Relaxed structures from a DFT study of Cl at the asymmetric 52.2° grain boundary (3 -4 0)/(2 -11 10) (Σ75) in CsCl-type RuAl

They can include metastable forms and reference structures, such as a clean host or a free molecule. Learned potentials proposed many of the starting structures, and made any amorphous part.

A form of the boundary (Al151Cl8Ru151), relaxed in r2SCAN:
310
Lattice="8.9491 0 -0.0085 -2.983 14.9152 -0.0036 2.8995 -1.6752 32.1181" pbc="T T T"
Ru -1.492 7.458 0
Ru 4.475 7.456 0.001
Al -0.009 5.371 0.336
Al 2.974 5.372 0.344
Al 5.974 5.368 0.335
Ru 1.486 3.284 0.683
Ru 4.465 3.284 0.681
Ru 7.459 3.285 0.675
Al -0.011 1.203 0.943
Al 5.976 1.207 0.948
Al 2.973 1.203 0.952
Ru -1.493 14.029 1.171
Ru 1.492 14.03 1.156
Ru 4.47 14.034 1.166
Al 0.009 11.922 1.392
Al 2.993 11.93 1.406
Al 5.952 11.928 1.411
Ru 1.505 9.84 1.724
Ru 4.476 9.836 1.733
Ru -1.489 9.851 1.748
Al 0.01 7.74 2.054
Al 2.992 7.736 2.064
Al 5.974 7.739 2.058
Ru 1.489 5.639 2.423
Ru 4.471 5.644 2.41
Ru 7.459 5.652 2.433
Al -0.022 3.591 2.83
Al 2.972 3.579 2.82
Al 5.965 3.592 2.808
Ru 4.484 1.517 3.049
Ru 1.462 1.512 3.052
Ru 7.446 1.516 3.081
Al 2.977 14.342 3.267
Al 5.934 14.332 3.254
Al 0.016 14.35 3.253
Ru 1.49 12.234 3.477
Ru 4.456 12.238 3.501
Ru -1.477 12.252 3.455
Al 0.066 10.139 3.797
Al 2.998 10.122 3.801
Al 5.925 10.161 3.8
Ru 1.515 8.015 4.106
Ru 4.507 8.023 4.134
Ru 7.484 8.054 4.128
Al -0.017 5.948 4.494
Al 3.002 5.913 4.495
Al 5.968 5.963 4.474
Ru 4.465 3.867 4.925
Ru 1.453 3.88 4.958
Ru 7.404 3.912 5.011
Al 2.961 1.833 5.151
Al 8.912 1.836 5.245
Ru 1.464 -0.251 5.316
Al 5.949 1.829 5.261
Ru 7.434 -0.28 5.415
Ru 4.465 -0.235 5.377
Al 5.981 12.527 5.455
Al 0.024 12.559 5.488
Al 2.905 12.582 5.51
Ru -1.462 10.457 5.823
Ru 1.578 10.46 5.94
Al 5.977 8.496 6.045
Ru 4.409 10.502 5.953
Al 3.02 8.156 6.052
Al 0.07 8.422 6.067
Ru 4.553 6.159 6.648
Ru 1.489 6.298 6.605
Al -0.008 4.005 7.055
Al 2.979 4.145 7.051
Al 5.857 4.047 7.156
Al 2.945 0.014 7.368
Al 8.929 0.05 7.407
Ru 4.362 2.074 7.448
Al 5.909 0.04 7.528
Ru 1.512 2.077 7.514
Ru 4.448 12.834 7.529
Ru -1.537 12.935 7.542
Ru 7.424 2.12 7.623
Ru 1.426 12.879 7.677
Cl 3.032 9.637 7.807
Al -0.042 10.833 7.762
Al 6.141 10.822 7.809
Cl 5.966 7.513 8.037
Cl -0.272 5.928 8.229
Al 3.08 6.465 8.557
Cl -0.211 8.782 8.949
Ru 4.328 10.818 9.478
Ru 1.465 0.023 9.609
Ru 4.392 4.348 9.646
Ru 5.889 12.848 9.568
Al 1.91 11.499 9.664
Ru 3.401 13.532 9.684
Ru 5.442 1.385 9.777
Al 2.969 2.183 9.819
Ru 0.436 2.804 9.827
Ru -0.573 12.211 9.758
Al 0.96 14.241 9.825
Al 7.892 0.74 9.869
Al 6.887 3.462 10.019
Al 1.934 4.901 10.52
Ru 8.377 5.534 10.571
Al 5.84 6.292 10.689
Ru 3.354 7.067 10.864
Al 0.912 7.62 10.993
Ru 7.405 8.388 10.999
Al 4.979 9.07 11.208
Ru 2.502 9.668 11.271
Ru 6.448 11.163 11.318
Al 0.021 10.445 11.457
Al 3.915 11.909 11.662
Ru 1.437 12.623 11.752
Al -1.046 13.384 11.846
Ru 5.429 14.006 11.78
Al 5.906 -0.194 11.928
Ru 3.423 0.533 11.908
Al 0.93 1.203 11.954
Ru 7.399 1.858 12.08
Al 4.937 2.577 12.079
Ru 2.457 3.217 12.228
Al 8.918 3.88 12.393
Ru 6.428 4.602 12.442
Al 3.938 5.289 12.6
Ru 1.433 5.97 12.795
Al 7.883 6.7 12.856
Ru 5.417 7.381 12.989
Al 2.916 8.083 13.213
Ru 0.429 8.767 13.235
Al 6.899 9.469 13.316
Ru 4.43 10.188 13.438
Al 1.939 10.858 13.538
Ru -0.561 11.58 13.623
Al 5.926 12.271 13.67
Ru 3.443 13.002 13.828
Al 0.921 13.725 13.931
Ru 1.403 -0.499 13.989
Al 7.877 0.198 14.07
Ru 5.397 0.887 14.133
Al 2.924 1.566 14.228
Ru 9.404 2.242 14.297
Al 6.917 2.942 14.39
Ru 4.434 3.629 14.47
Al 1.95 4.293 14.617
Ru 8.406 5.018 14.723
Al 5.924 5.696 14.814
Ru 3.434 6.389 14.976
Al 0.938 7.103 15.09
Ru 7.399 7.804 15.192
Al 4.907 8.508 15.3
Ru 2.423 9.198 15.435
Al -0.063 9.898 15.52
Ru 6.398 10.588 15.593
Al 3.918 11.273 15.709
Ru 1.437 11.978 15.793
Al -1.041 12.669 15.866
Ru 5.424 13.358 15.956
Al 2.926 14.071 16.056
Ru 3.441 -0.118 16.151
Al 9.907 0.571 16.24
Ru 7.429 1.262 16.313
Al 4.947 1.967 16.397
Ru 2.468 2.652 16.513
Al 8.928 3.342 16.586
Ru 6.443 4.043 16.671
Al 3.958 4.732 16.806
Ru 1.467 5.436 16.914
Al 7.927 6.137 17.016
Ru 5.431 6.852 17.13
Al 2.941 7.544 17.292
Ru 0.459 8.222 17.383
Al 6.916 8.947 17.489
Ru 4.432 9.611 17.636
Al 1.948 10.298 17.716
Ru -0.539 10.998 17.809
Al 5.941 11.674 17.878
Ru 3.469 12.353 17.973
Al 0.989 13.042 18.036
Ru 7.462 13.739 18.117
Al 7.944 -0.485 18.175
Ru 5.423 0.238 18.278
Al 2.94 0.969 18.436
Ru 9.427 1.66 18.484
Al 6.927 2.382 18.568
Ru 4.435 3.052 18.668
Al 1.966 3.771 18.79
Ru 8.437 4.473 18.871
Al 5.95 5.157 18.893
Ru 3.449 5.859 19.117
Al 0.983 6.54 19.25
Ru 7.432 7.27 19.311
Al 4.928 7.951 19.506
Ru 2.437 8.638 19.664
Al -0.053 9.36 19.713
Ru 6.408 10.023 19.878
Al 3.929 10.663 20.027
Ru 1.466 11.382 20.026
Al 7.936 12.037 20.152
Ru 5.443 12.707 20.198
Al 2.96 13.434 20.178
Ru 3.437 -0.766 20.326
Al 9.911 -0.144 20.26
Ru 7.429 0.617 20.354
Al 4.951 1.331 20.444
Al 8.844 2.795 20.649
Ru 2.417 2.077 20.788
Ru 6.364 3.572 20.835
Al 3.886 4.17 20.898
Ru 1.46 4.852 21.107
Al 7.953 5.62 21.113
Ru 5.512 6.173 21.242
Al 3.026 6.948 21.417
Ru 0.489 7.707 21.535
Al 6.931 8.339 21.586
Al 1.978 9.778 22.087
Al 0.973 12.5 22.237
Al 7.906 -1.001 22.281
Ru 9.438 1.029 22.348
Ru 8.429 10.436 22.279
Al 5.896 11.057 22.287
Ru 3.424 11.855 22.329
Ru 5.465 -0.292 22.422
Al 6.956 1.741 22.442
Ru 2.977 0.392 22.538
Ru 4.474 8.892 22.46
Ru 7.401 13.217 22.497
Ru 4.537 2.422 22.628
Cl 9.076 4.458 23.157
Al 5.786 6.775 23.549
Cl 9.138 7.312 23.878
Cl 2.899 5.727 24.069
Al 2.725 2.418 24.297
Al 8.907 2.407 24.344
Cl 5.834 3.604 24.299
Ru 7.44 0.361 24.429
Ru 1.442 11.12 24.483
Ru 10.402 0.305 24.564
Ru 4.417 0.406 24.577
Ru 7.354 11.163 24.592
Al 2.956 13.2 24.578
Ru 4.504 11.166 24.658
Al -0.063 13.19 24.699
Al 5.92 13.226 24.738
Al 3.009 9.193 24.95
Al 5.886 9.095 25.055
Al 8.874 9.235 25.051
Ru 7.377 6.942 25.501
Ru 4.313 7.082 25.458
Al 8.795 4.818 26.039
Al 2.888 4.744 26.061
Al 5.846 5.084 26.054
Ru 4.456 2.738 26.153
Ru 7.288 2.78 26.166
Ru 10.327 2.783 26.283
Al 5.961 0.658 26.596
Al 8.842 0.681 26.618
Al 2.885 0.713 26.651
Ru 1.431 13.52 26.691
Ru 4.401 13.475 26.729
Al 2.916 11.411 26.845
Ru 7.401 13.491 26.79
Al -0.047 11.404 26.861
Al 5.904 11.407 26.955
Ru 1.462 9.328 27.095
Ru 7.412 9.36 27.148
Ru 4.4 9.373 27.181
Al 2.897 7.277 27.632
Al 5.863 7.327 27.611
Al 8.882 7.292 27.612
Ru 1.382 5.186 27.978
Ru 4.359 5.217 27.972
Ru 7.35 5.225 28
Al 2.941 3.079 28.306
Al 5.868 3.118 28.305
Al 8.799 3.101 28.309
Ru 4.409 1.002 28.605
Ru 7.376 1.006 28.63
Ru 10.342 0.988 28.651
Al 5.888 -1.102 28.839
Al 2.932 -1.092 28.852
Al 8.85 -1.11 28.853
Ru 1.42 11.724 29.026
Ru 4.382 11.723 29.058
Ru 7.403 11.728 29.054
Al 2.901 9.648 29.298
Al 8.888 9.649 29.276
Al 5.894 9.661 29.286
Ru 1.407 7.589 29.673
Ru 4.394 7.596 29.696
Ru 7.376 7.601 29.683
Al 2.891 5.501 30.048
Al 5.874 5.504 30.042
Al 8.855 5.5 30.052
Ru 4.39 3.404 30.373
Ru 7.361 3.4 30.382
Ru 10.354 3.389 30.358
Al 2.913 1.312 30.695
Al 5.873 1.31 30.7
Al 8.857 1.318 30.714
Ru 4.396 -0.794 30.94
Ru 7.373 -0.79 30.95
Ru 10.358 -0.789 30.935
Al 2.89 12.033 31.158
Al 5.892 12.037 31.154
Al 8.877 12.038 31.164
Ru 1.407 9.955 31.431
Ru 4.4 9.957 31.425
Ru 7.38 9.956 31.423
Al 2.892 7.872 31.771
Al 5.891 7.868 31.762
Al 8.874 7.869 31.77
Ru 4.391 5.784 32.105

The guest in the perfect crystal (Al72ClRu72), relaxed in r2SCAN:
145
Lattice="13.3405 0 0 -6.6703 11.9321 0 -2.6681 5.9661 12.0065" pbc="T T T"
Ru 0.001 5.932 0.003
Ru 6.671 8.989 0
Al 10.785 1.491 0.388
Al -2.066 4.492 0.63
Al 4.604 10.425 0.631
Al 4.702 1.493 0.666
Al 4.707 4.526 0.657
Al -1.991 7.439 0.667
Al 4.681 7.479 0.662
Al -1.963 10.397 0.658
Cl -0.665 1.493 1.332
Ru 2.759 3.037 1.321
Ru 9.254 3.037 1.342
Ru 2.69 5.986 1.339
Ru 9.321 5.983 1.325
Ru -3.98 8.935 1.339
Ru 2.651 8.933 1.326
Ru -3.912 11.882 1.322
Ru 2.583 11.882 1.343
Al 7.31 1.494 1.998
Al 0.737 4.494 2.033
Al 7.304 4.523 2.007
Al 0.66 7.44 2.002
Al 7.332 7.48 1.997
Al 0.635 10.393 2.007
Al 7.407 10.427 2.034
Al 1.226 1.496 2.275
Ru 5.355 3.004 2.666
Ru -1.371 3.075 2.743
Ru -1.33 5.93 2.665
Ru 5.336 5.998 2.673
Ru -1.335 8.921 2.677
Ru 5.34 8.988 2.661
Ru 5.298 11.847 2.742
Ru -1.313 11.911 2.667
Al 9.954 4.509 3.345
Al -3.324 7.44 3.337
Al 3.347 7.479 3.338
Al 3.285 10.407 3.342
Al 3.264 13.428 3.312
Al 3.366 4.5 3.35
Al -3.305 10.42 3.353
Al -3.204 13.422 3.404
Ru 7.984 2.99 4.001
Ru 1.355 5.982 4.016
Ru 7.993 5.984 4.008
Ru 1.324 8.934 4.013
Ru 8.025 8.938 4.012
Ru 1.316 11.923 4.001
Ru 1.381 3.039 4.076
Ru -5.289 11.887 4.075
Al -0.64 4.51 4.718
Al 6.001 4.488 4.664
Al -0.668 7.44 4.67
Al 5.999 7.479 4.661
Al -0.667 10.427 4.673
Al 6.029 10.413 4.708
Al -0.669 13.418 4.667
Al 6.064 13.434 4.707
Ru 10.688 2.981 5.308
Ru -2.669 5.971 5.347
Ru 4.009 5.982 5.341
Ru -2.656 8.935 5.344
Ru 3.998 8.951 5.343
Ru 4.017 11.943 5.301
Ru 4.019 3.002 5.359
Ru -2.648 11.912 5.365
Al 2.019 4.508 6.047
Al 8.677 4.468 5.988
Al 2.004 7.461 6.016
Al 8.672 7.458 6.005
Al -4.653 10.412 6.036
Al 2.009 10.45 5.998
Al -4.645 13.433 6.027
Al 2.009 13.418 5.986
Ru 0.001 5.98 6.694
Ru 6.667 5.966 6.654
Ru 0.005 8.948 6.674
Ru 6.666 8.943 6.673
Ru 0.004 11.926 6.67
Ru 6.681 11.941 6.671
Ru -6.657 14.928 6.688
Ru 0.003 14.908 6.652
Al -1.998 4.476 7.335
Al 4.672 4.476 7.335
Al 4.667 7.46 7.333
Al 4.666 10.464 7.316
Al -1.994 13.425 7.337
Al 4.673 13.426 7.319
Al -2 7.459 7.352
Al -1.992 10.421 7.355
Ru 2.671 5.977 8.019
Ru 9.33 5.957 7.983
Ru -4.008 8.944 8
Ru 2.669 8.959 8.001
Ru -3.992 11.942 7.998
Ru 2.669 11.937 7.996
Ru -3.994 14.919 8.016
Ru 2.672 14.905 7.977
Al 7.325 4.445 8.624
Al 7.318 7.452 8.644
Al 7.326 10.473 8.634
Al 0.667 4.485 8.682
Al 0.665 7.467 8.685
Al 0.664 10.435 8.673
Al -5.998 13.427 8.665
Al 0.669 13.424 8.655
Ru 5.324 5.951 9.311
Ru 5.322 8.973 9.305
Ru -1.325 11.934 9.327
Ru 5.33 11.95 9.326
Ru -1.336 14.903 9.33
Ru 5.342 14.914 9.324
Ru -1.344 5.972 9.362
Ru -1.343 8.942 9.369
Al -3.39 7.451 9.964
Al 3.343 7.467 10.004
Al -3.355 10.472 9.963
Al 3.34 10.458 9.998
Al -3.325 13.406 10.01
Al 3.341 13.445 10
Al -3.327 16.397 10.006
Al 3.314 16.375 9.953
Ru 7.962 5.914 10.594
Ru 7.962 8.998 10.595
Ru 1.359 5.963 10.669
Ru 1.358 8.962 10.669
Ru -5.352 11.947 10.658
Ru 1.349 11.951 10.658
Ru -5.32 14.901 10.663
Ru 1.318 14.903 10.654
Al 5.877 7.463 11.266
Al -0.612 10.478 11.328
Al 5.978 10.466 11.318
Al -0.673 13.406 11.333
Al 5.997 13.445 11.333
Al -7.281 16.376 11.326
Al -0.693 16.385 11.321
Al -0.59 7.457 11.358
Ru -2.624 9.037 11.929
Ru 4.044 17.81 11.928
Ru 3.987 8.974 12.004
Ru 4.008 11.964 11.994
Ru -2.662 14.887 11.998
Ru -2.682 17.881 12.005
